Relaxed surfaces of MnFeOs2 (Ama2)

Miller indices refer to the conventional cell with roughly a = 4.3 Å, b = 9.2 Å, c = 5.3 Å. A slab's termination, or an adsorbate's site, needn't be the most stable one. Unless it was free, the lattice is the bulk crystal's, which may come from another functional.

A (100) slab with N added as an adsorbate (4 Fe, 4 Mn, 1 N and 8 Os atoms, net moment 2.3 μB), relaxed in r2SCAN with the first 8 atoms held:
17
Lattice="5.2856 0 0 2.6428 4.6519 0 0 0 20.81" pbc="T T F"
Mn 5.299 1.557 5.75
Os 2.66 1.563 6.013
Os 3.985 3.874 6.032
Fe 6.594 3.925 5.991
Fe 3.909 0.72 8.069
Os 1.303 0.827 8.086
Mn 2.652 3.103 8.084
Os 5.312 3.07 8.05
Mn 5.291 1.552 10.242
Os 3.962 3.847 10.24
Fe 6.551 3.92 10.225
Os 2.658 1.541 10.278
Mn 2.611 3.078 12.344
Os 1.356 0.733 12.375
Fe 3.882 0.676 12.414
Os 5.281 3.153 12.36
N 5.228 1.533 13.383

A (100) slab with N added as an adsorbate (4 Fe, 4 Mn, 1 N and 8 Os atoms, net moment 1.4 μB), relaxed in r2SCAN with the first 8 atoms held:
17
Lattice="5.2856 0 0 2.6428 4.6519 0 0 0 20.81" pbc="T T F"
Mn 5.299 1.557 5.75
Os 2.66 1.563 6.013
Os 3.985 3.874 6.032
Fe 6.594 3.925 5.991
Fe 3.909 0.72 8.069
Os 1.303 0.827 8.086
Mn 2.652 3.103 8.084
Os 5.312 3.07 8.05
Mn 5.27 1.545 10.213
Os 3.96 3.852 10.199
Fe 6.549 3.923 10.242
Os 2.656 1.594 10.264
Fe 3.922 0.711 12.289
Os 1.292 0.818 12.327
Os 5.341 3.051 12.33
Mn 2.637 3.081 12.494
N 4.048 3.917 13.452

A (100) slab (4 Fe, 4 Mn and 8 Os atoms, net moment 2.5 μB), relaxed in r2SCAN with the first 8 atoms held:
16
Lattice="5.2856 0 0 2.6428 4.6519 0 0 0 20.81" pbc="T T F"
Mn 5.299 1.557 5.75
Os 2.66 1.563 6.013
Os 3.985 3.874 6.032
Fe 6.594 3.925 5.991
Fe 3.909 0.72 8.069
Os 1.303 0.827 8.086
Mn 2.652 3.103 8.084
Os 5.312 3.07 8.05
Mn 5.295 1.544 10.225
Os 3.944 3.821 10.225
Fe 6.549 3.927 10.244
Os 2.67 1.581 10.259
Fe 3.95 0.725 12.321
Os 1.345 0.775 12.277
Os 5.301 3.083 12.301
Mn 2.654 3.095 12.563
